Relaxed point defects in ScIn3S6 (R3)

Each is one defect in a periodic cell, named by the atoms that it adds and removes. Nearby atoms may have rearranged, and its site needn't be the most stable one. Unless it was free, the lattice is the bulk crystal's, which may come from another functional.

Zn in place of one In atom (In14S30Sc5Zn, charge -1), relaxed in r2SCAN:
50
Lattice="0 -7.586 -5.8979 9.8546 -5.6895 0 -3.2849 -9.4826 5.8979" pbc="T T T"
In 6.593 -11.375 -5.263
S 7.913 -13.297 -4.185
S 4.28 -11.554 -4.16
S 0.999 -9.307 -4.143
In 6.586 -15.156 -2.99
In 3.295 -9.483 -2.985
In 3.286 -13.298 -2.269
In 0.006 -7.574 -2.281
In 6.572 -7.591 -2.26
S 5.496 -16.854 -1.213
S 2.018 -15.14 -1.151
S -1.024 -13.406 -1.19
S 5.625 -13.394 -1.218
S 2.233 -11.203 -1.204
S 8.797 -11.195 -1.215
S -1.281 -9.522 -1.209
S 5.282 -9.528 -1.192
S 2.323 -7.722 -1.202
S 8.907 -7.73 -1.207
S 5.519 -5.507 -1.194
S 2.003 -3.855 -1.202
Sc -3.195 -17.064 -0.027
Sc 3.233 -17.004 -0.016
Sc -0.027 -11.447 -0.016
Sc 6.577 -11.39 0.034
Sc 3.27 -5.692 0.041
In 6.581 -15.157 0.64
In 0.011 -3.814 0.641
In 3.253 -9.493 0.656
Zn 0.008 -15.17 1.408
S 4.268 -18.756 1.737
S -2.259 -15.351 1.742
S -1.992 -11.413 1.711
S 4.593 -11.397 1.743
S 0.949 -9.651 1.725
S 7.54 -9.638 1.709
S 4.296 -7.4 1.729
S 1.296 -5.739 1.743
S 1.295 -17.049 1.762
S 4.275 -15.344 1.75
S 0.98 -13.118 1.765
S 7.585 -13.087 1.758
In 6.56 -18.97 2.892
In 3.283 -13.276 2.919
In -0.006 -7.603 3.096
In -0.003 -11.384 3.604
In 6.583 -11.343 3.641
S 5.302 -13.311 4.705
S 2.326 -11.51 4.699
S -1.003 -9.377 4.717

Zn in place of one In atom (In14S30Sc5Zn, charge +1), relaxed in r2SCAN:
50
Lattice="0 -7.586 -5.8979 9.8546 -5.6895 0 -3.2849 -9.4826 5.8979" pbc="T T T"
Sc 9.827 -13.235 -5.862
In 6.561 -11.382 -5.321
S 7.853 -13.282 -4.182
S 4.252 -11.511 -4.222
S 0.994 -9.275 -4.16
S 0.948 -5.866 -4.116
In 6.552 -15.158 -3.022
In 3.277 -9.46 -2.966
In 3.401 -13.113 -2.314
In -0.018 -7.557 -2.27
In 6.585 -7.633 -2.205
S -1.106 -13.307 -1.317
S 5.488 -5.5 -1.292
S 5.477 -16.852 -1.198
S 5.662 -13.404 -1.235
S 8.831 -11.173 -1.177
S 2.221 -11.139 -1.214
S -1.28 -9.545 -1.246
S 5.244 -9.518 -1.169
S 2.291 -7.714 -1.181
S 8.925 -7.723 -1.181
S 2.057 -3.796 -1.211
S 2.115 -14.816 -0.792
Sc -0.039 -11.451 -0.107
Sc 6.57 -11.382 -0.025
Sc 3.269 -5.693 0.001
Sc 3.314 -17.118 0.111
In 6.669 -15.25 0.608
In 3.214 -9.469 0.675
In -0.016 -3.791 0.689
S 1.331 -13.766 0.828
Zn -0.213 -15.608 1.038
S 1.33 -17.154 1.743
S 7.507 -13.117 1.71
S 4.546 -11.428 1.693
S 7.475 -9.627 1.664
S 4.273 -18.819 1.771
S 4.406 -15.474 1.801
S -1.817 -11.473 1.807
S 0.928 -9.678 1.806
S 4.213 -7.389 1.807
S 1.318 -5.704 1.783
In 3.372 -13.391 2.841
In -3.273 -13.263 2.942
In -0.136 -7.476 2.921
In 6.485 -11.315 3.565
In -0.089 -11.164 3.863
S 2.31 -11.524 4.577
S 5.273 -13.29 4.689
S -0.988 -9.085 4.83

Zn in place of one In atom (In14S30Sc5Zn, charge +3), relaxed in r2SCAN:
50
Lattice="0 -7.586 -5.8979 9.8546 -5.6895 0 -3.2849 -9.4826 5.8979" pbc="T T T"
Sc 0.035 -7.648 -5.781
In 6.548 -11.407 -5.132
S 4.23 -11.507 -4.192
S 7.868 -13.342 -4.13
S 1.051 -9.313 -4.127
S 0.915 -5.886 -4.105
In 6.595 -15.117 -2.858
In 3.319 -9.468 -2.892
In 3.402 -13.144 -2.329
S -1.229 -12.638 -2.175
In 6.596 -7.623 -2.195
In 0.012 -7.511 -2.247
S 2.126 -3.838 -1.321
S 2.298 -11.16 -1.163
S 8.823 -11.145 -1.152
S 2.328 -7.736 -1.155
S 8.954 -7.726 -1.199
S 5.531 -5.517 -1.235
S 5.429 -16.816 -1.138
S 1.895 -14.887 -1.107
S 5.606 -13.403 -1.141
S -1.287 -9.385 -1.107
S 5.367 -9.534 -1.044
Sc -0.01 -11.311 -0.173
Sc 3.332 -5.724 -0.006
Sc 3.188 -17.097 0.098
Sc 6.622 -11.482 0.055
S 0.891 -13.823 0.367
In 0.235 -3.78 0.51
In 6.589 -15.25 0.73
In 3.321 -9.458 0.691
Zn -0.296 -15.731 0.956
S -1.821 -11.51 1.702
S 1.381 -5.735 1.701
S 4.248 -18.763 1.779
S 1.295 -17.137 1.786
S 4.239 -15.375 1.758
S 4.596 -11.441 1.786
S 1.004 -9.778 1.769
S 4.326 -7.404 1.821
S 7.455 -13.159 1.854
S 7.911 -9.717 2.026
In -0.029 -7.611 2.678
In 6.564 -18.942 2.902
In 3.404 -13.36 3.038
In 6.182 -11.408 3.822
In -0.102 -11.153 3.826
S 2.278 -11.532 4.629
S -1.062 -9.048 4.735
S 5.233 -13.374 4.863

Zn in place of one In atom (In14S30Sc5Zn, atomic moments summing to 0.6 μB), relaxed in r2SCAN:
50
Lattice="0 -7.586 -5.8979 9.8546 -5.6895 0 -3.2849 -9.4826 5.8979" pbc="T T T"
Sc 9.834 -13.24 -5.876
In 6.575 -11.389 -5.319
S 7.867 -13.291 -4.173
S 4.272 -11.541 -4.205
S 0.992 -9.289 -4.161
S 0.971 -5.878 -4.127
In 6.568 -15.172 -2.999
In 3.286 -9.483 -2.985
In 3.356 -13.208 -2.298
In -0.006 -7.569 -2.268
In 6.584 -7.625 -2.258
S 5.5 -5.519 -1.259
S 5.499 -16.869 -1.205
S 5.649 -13.405 -1.223
S -1.087 -13.326 -1.245
S 2.232 -11.169 -1.224
S 8.82 -11.174 -1.197
S -1.278 -9.532 -1.225
S 5.275 -9.53 -1.19
S 2.309 -7.731 -1.189
S 8.922 -7.723 -1.207
S 2.058 -3.808 -1.239
S 2.068 -15.036 -1.081
Sc 3.275 -17.081 0.023
Sc -0.017 -11.444 -0.03
Sc 6.575 -11.384 0.008
Sc 3.276 -5.693 0.003
In 6.634 -15.19 0.629
In 3.241 -9.493 0.661
In -0.008 -3.792 0.652
Zn -0.125 -15.452 1.069
S 1.154 -13.476 1.218
S 4.28 -18.8 1.727
S 1.323 -17.13 1.737
S 4.339 -15.42 1.744
S 7.575 -13.096 1.741
S 4.564 -11.427 1.713
S 7.507 -9.635 1.685
S 1.314 -5.703 1.744
S -1.885 -11.421 1.801
S 0.941 -9.679 1.791
S 4.261 -7.4 1.753
In 3.24 -13.354 2.814
In 6.578 -18.971 2.9
In -0.035 -7.483 3.045
In 6.519 -11.354 3.591
In -0.098 -11.178 3.8
S 2.289 -11.53 4.596
S 5.254 -13.32 4.665
S -0.997 -9.132 4.857

Zn in place of one In atom (In14S30Sc5Zn, charge +2, atomic moments summing to 0.7 μB), loosely relaxed in r2SCAN:
50
Lattice="0 -7.586 -5.8979 9.8546 -5.6895 0 -3.2849 -9.4826 5.8979" pbc="T T T"
In 6.525 -11.358 -5.193
S 4.217 -11.541 -4.145
S 0.944 -9.157 -4.088
S 7.894 -13.204 -4.042
In 6.5 -15.161 -2.995
In 3.237 -9.495 -2.95
In 9.739 -9.252 -2.766
In 6.438 -7.589 -2.282
In 3.274 -13.267 -2.222
In -0.094 -7.741 -2.017
S -1.041 -13.385 -1.297
S 5.508 -16.875 -1.194
S 1.968 -15.272 -1.241
S 5.591 -13.418 -1.204
S 2.182 -11.202 -1.179
S 8.872 -11.205 -1.225
S -1.362 -9.65 -1.155
S 5.217 -9.532 -1.18
S 2.29 -7.687 -1.229
S 5.505 -5.483 -1.174
S 1.947 -3.788 -1.158
S 8.687 -7.745 -1.059
Sc 3.314 -17.082 0.03
Sc 6.563 -11.368 -0.029
Sc 3.285 -5.68 0.018
Sc 9.623 -5.739 0.02
Sc -0.01 -11.464 0.062
S -1.375 -15.626 0.229
In 6.531 -15.168 0.659
In 3.255 -9.497 0.674
Zn 0.867 -15.142 0.816
In -0.015 -3.743 0.788
S 1.371 -17.177 1.743
S 7.549 -13.067 1.702
S 4.591 -11.413 1.717
S 7.503 -9.638 1.726
S 4.338 -18.792 1.774
S 4.255 -15.356 1.774
S 1.041 -13.11 1.768
S 0.939 -9.685 1.77
S 4.224 -7.385 1.756
S 1.314 -5.659 1.767
S -1.981 -11.38 1.861
In -0.002 -7.536 2.815
In 3.328 -13.269 2.95
In 6.493 -11.343 3.579
In 0.087 -11.468 3.655
S -1.362 -9.305 4.497
S 2.343 -11.518 4.719
S 5.264 -13.27 4.75

One interstitial Zn atom (In15S30Sc5Zn, charge +2), loosely relaxed in r2SCAN:
51
Lattice="0 -7.586 -5.8979 9.8546 -5.6895 0 -3.2849 -9.4826 5.8979" pbc="T T T"
Sc 9.82 -13.258 -5.844
In 6.547 -11.39 -5.676
S 7.728 -13.18 -4.112
S 4.386 -11.519 -4.118
S 0.94 -9.26 -4.096
S 0.932 -5.888 -4.095
In 6.522 -15.163 -2.954
In 3.247 -9.473 -2.982
In 9.83 -9.496 -2.952
Zn 6.496 -11.411 -2.716
In 6.567 -7.58 -2.257
In 3.194 -13.301 -2.237
In 0.032 -7.597 -2.19
S 5.415 -5.514 -1.32
S 1.96 -15.229 -1.167
S -0.992 -13.438 -1.17
S 5.567 -13.271 -1.241
S 2.218 -11.184 -1.207
S 8.666 -11.248 -1.221
S 5.364 -9.599 -1.238
S -1.347 -9.491 -1.178
S 2.354 -7.75 -1.153
S 8.853 -7.735 -1.162
S 5.499 -16.85 -1.129
S 1.951 -3.847 -1.11
Sc 3.225 -17.107 0.024
Sc -0.04 -11.382 -0.005
Sc 3.28 -5.699 0.071
Sc 6.548 -11.378 0.261
In -0.046 -15.206 0.688
In 6.61 -15.21 0.719
In 3.176 -9.491 0.697
In -0.018 -3.758 0.708
S 4.261 -15.387 1.703
S 0.922 -13.091 1.741
S 0.883 -9.667 1.748
S 1.277 -5.714 1.739
S 4.22 -18.926 1.789
S 1.302 -17.112 1.759
S 7.523 -13.115 1.824
S -1.991 -11.45 1.771
S 4.545 -11.329 1.807
S 7.553 -9.641 1.821
S 4.251 -7.408 1.776
In 3.236 -13.299 2.721
In -0.028 -7.599 2.96
In -0.079 -11.393 3.661
In 6.552 -11.329 3.737
S 5.291 -13.378 4.582
S 2.306 -11.478 4.583
S -1.083 -9.315 4.75

P in place of one S atom (In15PS29Sc5, charge -1), relaxed in r2SCAN:
50
Lattice="0 -7.586 -5.8979 9.8546 -5.6895 0 -3.2849 -9.4826 5.8979" pbc="T T T"
Sc 0.004 -7.579 -5.88
In 6.602 -11.324 -5.111
S 4.222 -11.562 -4.165
S 7.892 -13.33 -4.145
S 1.006 -9.298 -4.14
In 6.565 -15.187 -2.992
In 3.286 -9.459 -2.99
In 3.278 -13.258 -2.284
In 6.614 -7.651 -2.298
In -0.014 -7.582 -2.26
S 5.527 -16.867 -1.218
S 1.981 -15.184 -1.219
S -0.975 -13.408 -1.21
S 5.603 -13.401 -1.222
S 2.228 -11.196 -1.206
S 8.794 -11.209 -1.175
S -1.288 -9.523 -1.185
S 5.241 -9.529 -1.158
S 2.311 -7.715 -1.207
S 8.93 -7.706 -1.157
S 5.585 -5.551 -1.172
S 1.988 -3.854 -1.236
Sc 3.264 -17.054 -0.004
Sc 0.007 -11.379 0.017
Sc 6.558 -11.387 0.014
Sc 3.31 -5.687 -0.024
In -0.025 -15.17 0.632
In 6.557 -15.174 0.649
In 0.001 -3.786 0.625
In 3.293 -9.486 0.651
S 1.276 -17.065 1.708
S -2.302 -15.368 1.746
S 4.255 -15.305 1.716
S 0.997 -13.09 1.743
S 7.556 -13.087 1.749
S -1.944 -11.377 1.729
S 4.588 -11.411 1.75
S 7.548 -9.676 1.742
S 0.988 -9.65 1.724
S 4.277 -7.386 1.744
S 1.306 -5.71 1.706
P 4.275 -18.699 1.754
In 6.52 -18.954 2.856
In -0.005 -7.575 2.888
In 3.274 -13.286 2.958
In -0.005 -11.381 3.629
In 6.551 -11.382 3.643
S 5.291 -13.31 4.718
S 2.289 -11.52 4.684
S -1.054 -9.296 4.673

P in place of one S atom (In15PS29Sc5, charge +1), loosely relaxed in r2SCAN:
50
Lattice="0 -7.586 -5.8979 9.8546 -5.6895 0 -3.2849 -9.4826 5.8979" pbc="T T T"
Sc 0.036 -7.599 -5.891
In 6.637 -11.295 -5.391
S 7.945 -13.164 -4.158
S 4.327 -11.534 -4.165
S 0.959 -9.308 -4.109
S 1.009 -5.906 -4.14
In 6.659 -15.005 -3.191
In 3.272 -9.504 -2.999
In 3.307 -13.219 -2.292
In 6.603 -7.456 -2.291
In 0 -7.623 -2.206
S 5.365 -9.489 -1.282
S 1.968 -15.118 -1.228
S 5.59 -13.547 -1.199
S -0.982 -13.396 -1.226
S 2.268 -11.176 -1.189
S 8.797 -11.2 -1.189
S -1.426 -9.589 -1.208
S 2.331 -7.719 -1.185
S 8.874 -7.73 -1.175
S 5.508 -5.442 -1.197
S 1.989 -3.803 -1.151
S 5.402 -17.644 -0.351
Sc 6.53 -11.394 -0.053
Sc 2.995 -16.99 0.024
Sc -0.018 -11.364 0.002
Sc 3.289 -5.666 0.027
In -0.044 -15.135 0.626
In 3.281 -9.459 0.619
In -0.069 -3.801 0.689
In 6.563 -15.146 0.774
P 4.614 -18.679 1.367
S 4.178 -15.281 1.684
S 0.95 -13.064 1.73
S 7.614 -13.04 1.688
S 4.604 -11.351 1.743
S 0.977 -9.637 1.694
S 1.321 -5.683 1.733
S 1.262 -17.045 1.805
S -1.921 -11.342 1.795
S 7.448 -9.667 1.81
S 4.294 -7.418 1.797
In 3.228 -13.216 2.834
In -3.208 -13.295 2.945
In 0.024 -7.578 2.888
In 6.567 -11.532 3.62
In -0.03 -11.366 3.631
S 5.3 -13.504 4.527
S 2.282 -11.46 4.614
S -1.013 -9.271 4.694

P in place of one S atom (In15PS29Sc5, charge +3), loosely relaxed in r2SCAN:
50
Lattice="0 -7.586 -5.8979 9.8546 -5.6895 0 -3.2849 -9.4826 5.8979" pbc="T T T"
Sc 0.053 -7.612 -5.838
In 6.225 -12.021 -4.887
S 7.946 -13.502 -4.154
S 4.028 -11.549 -4.086
S 0.996 -9.247 -4.096
In 6.525 -15.231 -2.887
In 3.284 -9.376 -2.916
In 0.263 -3.813 -2.799
In 3.243 -13.201 -2.214
In -0.006 -7.581 -2.182
In 6.473 -7.427 -2.041
S 8.787 -11.139 -1.3
S 1.976 -15.115 -1.175
S -0.922 -13.415 -1.179
S 5.586 -13.41 -1.201
S 5.323 -9.497 -1.233
S 2.301 -7.716 -1.16
S 8.868 -7.718 -1.245
S 5.412 -5.342 -1.223
S 5.612 -16.879 -1.136
S 2.245 -11.13 -1.14
S -1.275 -9.522 -1.147
S 2.06 -3.726 -1.042
Sc 3.344 -16.807 -0.06
Sc 0.012 -11.389 0.009
Sc 6.574 -11.393 -0.032
P 4.007 -19.488 0.084
Sc 3.175 -5.728 0.075
In 0.031 -15.206 0.702
In 6.644 -15.148 0.673
In 3.293 -9.479 0.691
In -0.032 -3.751 0.738
S 4.646 -11.377 1.72
S 7.498 -9.626 1.684
S 1.228 -5.703 1.75
S 1.486 -17.137 1.761
S -2.305 -15.344 1.773
S 0.976 -13.094 1.802
S 7.576 -13.065 1.755
S -1.975 -11.431 1.762
S 0.991 -9.69 1.832
S 4.277 -7.371 1.766
S 4.371 -15.414 1.86
In 3.307 -13.269 2.705
In -0.011 -7.588 2.913
In -0.045 -11.343 3.615
In 6.725 -11.273 3.552
S 2.55 -11.271 4.541
S 5.294 -13.085 4.751
S -1.013 -9.281 4.763

P in place of one S atom (In15PS29Sc5, atomic moments summing to 0.5 μB), relaxed in r2SCAN:
50
Lattice="0 -7.586 -5.8979 9.8546 -5.6895 0 -3.2849 -9.4826 5.8979" pbc="T T T"
Sc 0.006 -7.581 -5.881
In 6.596 -11.394 -5.263
S 7.896 -13.317 -4.151
S 4.261 -11.558 -4.168
S 1.001 -9.295 -4.14
In 6.566 -15.178 -2.981
In 3.289 -9.478 -3.003
In 3.292 -13.255 -2.279
In -0.006 -7.604 -2.252
In 6.616 -7.525 -2.273
S 1.974 -15.174 -1.212
S -0.978 -13.406 -1.209
S 5.601 -13.424 -1.211
S 2.25 -11.187 -1.2
S 8.819 -11.223 -1.157
S -1.308 -9.535 -1.188
S 5.322 -9.509 -1.243
S 2.331 -7.722 -1.206
S 8.913 -7.713 -1.17
S 5.53 -5.488 -1.204
S 1.998 -3.83 -1.188
S 5.484 -16.93 -1.129
Sc 3.183 -17.031 -0.011
Sc 0 -11.383 0.009
Sc 6.567 -11.387 -0.001
Sc 3.285 -5.688 0.011
In -0.026 -15.164 0.638
In 3.279 -9.471 0.629
In 6.562 -15.179 0.662
In -0.01 -3.789 0.661
S 1.288 -17.059 1.742
S 4.239 -15.31 1.711
S 0.987 -13.081 1.739
S 7.55 -13.083 1.745
S -1.965 -11.397 1.742
S 4.595 -11.375 1.718
S 0.971 -9.652 1.722
S 1.313 -5.706 1.735
P 4.299 -18.806 1.791
S -2.296 -15.377 1.753
S 7.527 -9.667 1.75
S 4.288 -7.4 1.751
In -3.267 -13.301 2.926
In 3.275 -13.247 2.892
In -0.017 -7.582 2.892
In -0.013 -11.374 3.625
In 6.557 -11.376 3.635
S 5.288 -13.33 4.676
S 2.3 -11.5 4.669
S -1.042 -9.294 4.689

P in place of one S atom (In15PS29Sc5, charge +2, atomic moments summing to 0.6 μB), relaxed in r2SCAN:
50
Lattice="0 -7.586 -5.8979 9.8546 -5.6895 0 -3.2849 -9.4826 5.8979" pbc="T T T"
Sc 0.017 -7.64 -5.863
In 6.539 -11.4 -5.205
S 1.074 -9.281 -4.157
S 7.905 -13.32 -4.137
S 4.256 -11.583 -4.137
In 6.581 -15.084 -2.899
In 3.304 -9.546 -2.906
In 0.041 -7.579 -2.277
In 3.289 -13.299 -2.248
P -1.324 -12.581 -2.207
In 6.604 -7.607 -2.242
S 2.067 -3.862 -1.288
S 5.391 -16.77 -1.201
S 1.832 -15.14 -1.2
S 2.305 -11.212 -1.154
S 8.857 -11.201 -1.194
S 2.352 -7.747 -1.197
S 8.935 -7.746 -1.221
S 5.514 -5.548 -1.206
S 5.59 -13.399 -1.142
S -1.284 -9.468 -1.148
S 5.392 -9.549 -1.086
Sc 3.188 -17.057 -0.03
Sc 0.05 -11.276 0.001
Sc 3.326 -5.724 0.001
Sc 6.654 -11.465 0.054
In 0.22 -3.763 0.513
In 6.503 -15.187 0.708
In 3.391 -9.491 0.674
In 0.064 -15.366 0.829
S 0.894 -13.115 1.642
S 4.282 -18.769 1.706
S 4.18 -15.363 1.736
S -2.312 -15.315 1.655
S -1.971 -11.418 1.653
S 1.055 -9.71 1.741
S 1.356 -5.721 1.73
S 1.357 -17.212 1.789
S 7.544 -13.141 1.805
S 4.647 -11.44 1.782
S 4.332 -7.403 1.783
S 7.891 -9.686 1.93
In 0.022 -7.649 2.744
In 6.553 -18.966 2.866
In 3.161 -13.312 2.87
In -0.038 -11.314 3.636
In 6.152 -11.443 3.902
S 5.147 -13.462 4.746
S 2.28 -11.541 4.662
S -1.055 -9.178 4.691

P in place of one In atom (In14PS30Sc5, charge +2), relaxed in r2SCAN:
50
Lattice="0 -7.586 -5.8979 9.8546 -5.6895 0 -3.2849 -9.4826 5.8979" pbc="T T T"
Sc -0.01 -7.531 -5.81
In 6.562 -11.377 -5.246
S 4.249 -11.491 -4.159
S 7.917 -13.257 -4.116
S 0.962 -9.259 -4.108
In 6.541 -15.194 -2.978
In 3.276 -9.352 -3.041
In 3.261 -13.191 -2.232
In 6.753 -7.565 -2.16
In -0.039 -7.723 -2.134
S 8.874 -11.204 -1.279
S 5.291 -9.446 -1.258
S 5.519 -16.925 -1.18
S 5.583 -13.435 -1.192
S 2.22 -11.145 -1.195
S -1.333 -9.625 -1.16
S 2.311 -7.704 -1.19
S 9.032 -7.722 -1.183
S 5.546 -5.547 -1.198
S 2.043 -3.816 -1.173
S 1.832 -15.207 -1.12
S -0.888 -13.554 -1.1
Sc 6.563 -11.363 -0.05
Sc 3.255 -17.097 0.008
Sc 3.322 -5.68 0.029
Sc 0.022 -11.437 0.067
P 0.014 -15.143 0.395
In 3.308 -9.488 0.624
In -0.002 -3.785 0.648
In 6.551 -15.194 0.662
S 1.102 -16.808 1.505
S -1.945 -15.303 1.556
S 0.865 -13.422 1.553
S 4.249 -15.407 1.748
S 7.565 -13.076 1.721
S 4.579 -11.448 1.688
S 1.319 -5.693 1.746
S 4.26 -18.749 1.752
S -1.921 -11.342 1.844
S 1.014 -9.768 1.797
S 7.545 -9.704 1.761
S 4.225 -7.395 1.827
In 0.014 -7.606 2.744
In -3.176 -13.313 2.861
In 3.222 -13.344 2.851
In 6.519 -11.43 3.624
In -0.062 -11.27 3.812
S 2.298 -11.566 4.625
S 5.254 -13.336 4.699
S -1.012 -9.091 4.786
